Relaxed structures: Fm-3m Ir2P(111) on Fm-3m LaTe(100)

5 cells of Ir2P(111) on 3 of LaTe(100), with [1-21] along [001]; the film is strained by −0.8% and −4.5% in the plane and +4.3% along its normal. The learned potential PET-MAD placed the film on the substrate, for up to three pairs of terminations. DFT then relaxed up to 6 Å on each side of the interface, with the rest of the substrate held and the rest of the film rigid, and the same atoms of each slab alone.

The interface (40 Ir, 12 La, 20 P and 12 Te atoms), relaxed in r2SCAN+rVV10:
84
Lattice="4.5725 4.5725 0 -9.1449 4.5725 0 0 0 38.4" pbc="T T F"
Te -9.13 4.565 7.181
Te -4.557 4.565 7.181
Te 0.015 4.565 7.181
La -2.271 2.28 7.594
La -6.843 6.853 7.594
La -2.271 6.853 7.594
La -4.565 4.566 10.514
La 0.008 4.566 10.514
La -4.565 9.139 10.514
Te -2.278 2.281 10.669
Te -6.85 6.853 10.669
Te -2.278 6.853 10.669
La -2.241 2.314 13.762
Te 0.046 4.601 13.849
La -6.82 6.895 13.826
La -2.236 6.875 13.826
Te -9.093 4.591 13.896
Te -4.539 4.603 13.895
Te -2.188 2.359 16.849
Te -6.781 6.889 17.049
Te -2.231 6.9 17.054
La 0.103 4.643 17.262
La -0.001 0.079 17.49
La -4.472 4.537 17.476
Ir -2.092 2.427 19.48
Ir 1.625 3.385 19.506
Ir -1.146 6.16 19.505
Ir -8.472 4.272 19.959
Ir -4.827 5.195 19.954
P -0.546 3.986 20.173
P -4.171 3.016 20.511
P 3.063 4.926 20.516
P -6.996 5.865 20.582
P -3.237 6.673 20.588
Ir 0.908 5.435 21.232
Ir -0.018 1.985 21.284
Ir -2.543 4.508 21.28
Ir -6.303 3.593 21.424
Ir -5.506 7.368 21.419
Ir -4.158 2.993 22.965
Ir 3.041 4.935 22.967
Ir -7.052 5.772 22.963
Ir -3.327 6.617 22.963
Ir -0.565 3.959 23.053
P -6.389 3.622 23.828
P -5.475 7.282 23.826
P 0.015 1.827 23.871
P -2.699 4.541 23.873
P 0.942 5.469 23.877
Ir -2.103 2.418 24.712
Ir 1.581 3.333 24.68
Ir -4.877 5.139 24.653
Ir -1.19 6.105 24.679
Ir -3.957 8.794 24.654
Ir -0.007 1.774 26.334
Ir -6.408 3.604 26.334
Ir -2.75 4.518 26.334
Ir 0.908 5.432 26.334
Ir -5.494 7.261 26.334
P -2.144 2.381 27.174
P 1.514 3.296 27.174
P -4.887 5.125 27.174
P -1.229 6.039 27.174
P -3.973 8.783 27.174
Ir -4.282 2.985 28.03
Ir -0.624 3.9 28.03
Ir 3.034 4.814 28.03
Ir -7.025 5.729 28.03
Ir -3.367 6.643 28.03
Ir -2.185 2.338 29.623
Ir 1.473 3.253 29.623
Ir -4.928 5.082 29.623
Ir -1.27 5.996 29.623
Ir -4.014 8.74 29.623
P -4.332 2.936 30.569
P -0.674 3.851 30.569
P 2.984 4.765 30.569
P -7.075 5.68 30.569
P -3.417 6.594 30.569
Ir -0.059 1.72 31.29
Ir -6.46 3.549 31.29
Ir -2.802 4.464 31.29
Ir 0.856 5.378 31.29
Ir -5.546 7.207 31.29

The strained slab of Fm-3m Ir2P(111) alone (40 Ir and 20 P atoms), relaxed in r2SCAN+rVV10:
60
Lattice="4.5725 4.5725 0 -9.1449 4.5725 0 0 0 25.6" pbc="T T F"
Ir -2.055 2.476 7.04
Ir 1.603 3.39 7.04
Ir -8.456 4.305 7.04
Ir -4.799 5.219 7.04
Ir -1.14 6.135 7.04
P -4.188 3.086 7.802
P -0.53 4.001 7.802
P 3.128 4.915 7.802
P -6.931 5.83 7.802
P -3.273 6.744 7.802
Ir 0.076 1.863 8.652
Ir -6.325 3.692 8.652
Ir -2.667 4.607 8.651
Ir 0.991 5.521 8.651
Ir -5.41 7.351 8.651
Ir -4.221 3.05 10.274
Ir -0.564 3.965 10.274
Ir 3.094 4.879 10.274
Ir -6.965 5.794 10.274
Ir -3.308 6.708 10.274
P 0.04 1.827 11.146
P -6.361 3.656 11.145
P -2.703 4.571 11.146
P 0.955 5.485 11.146
P -5.447 7.314 11.146
Ir -2.093 2.435 11.963
Ir 1.565 3.349 11.963
Ir -8.494 4.264 11.963
Ir -4.837 5.178 11.963
Ir -1.178 6.093 11.963
Ir 0.008 1.792 13.621
Ir -6.394 3.621 13.621
Ir -2.736 4.535 13.621
Ir 0.922 5.45 13.621
Ir -5.479 7.279 13.621
P -2.129 2.398 14.461
P 1.529 3.313 14.461
P -4.873 5.142 14.461
P -1.215 6.056 14.461
P -3.958 8.8 14.461
Ir -4.267 3.002 15.318
Ir -0.609 3.917 15.318
Ir 3.049 4.831 15.318
Ir -7.01 5.746 15.318
Ir -3.353 6.66 15.318
Ir -2.17 2.356 16.911
Ir 1.488 3.27 16.911
Ir -4.914 5.099 16.911
Ir -1.256 6.014 16.911
Ir -3.999 8.757 16.911
P -4.317 2.954 17.857
P -0.659 3.868 17.857
P 2.998 4.782 17.857
P -7.061 5.697 17.857
P -3.403 6.611 17.857
Ir -0.044 1.737 18.578
Ir -6.446 3.566 18.578
Ir -2.788 4.481 18.578
Ir 0.87 5.395 18.578
Ir -5.531 7.224 18.578
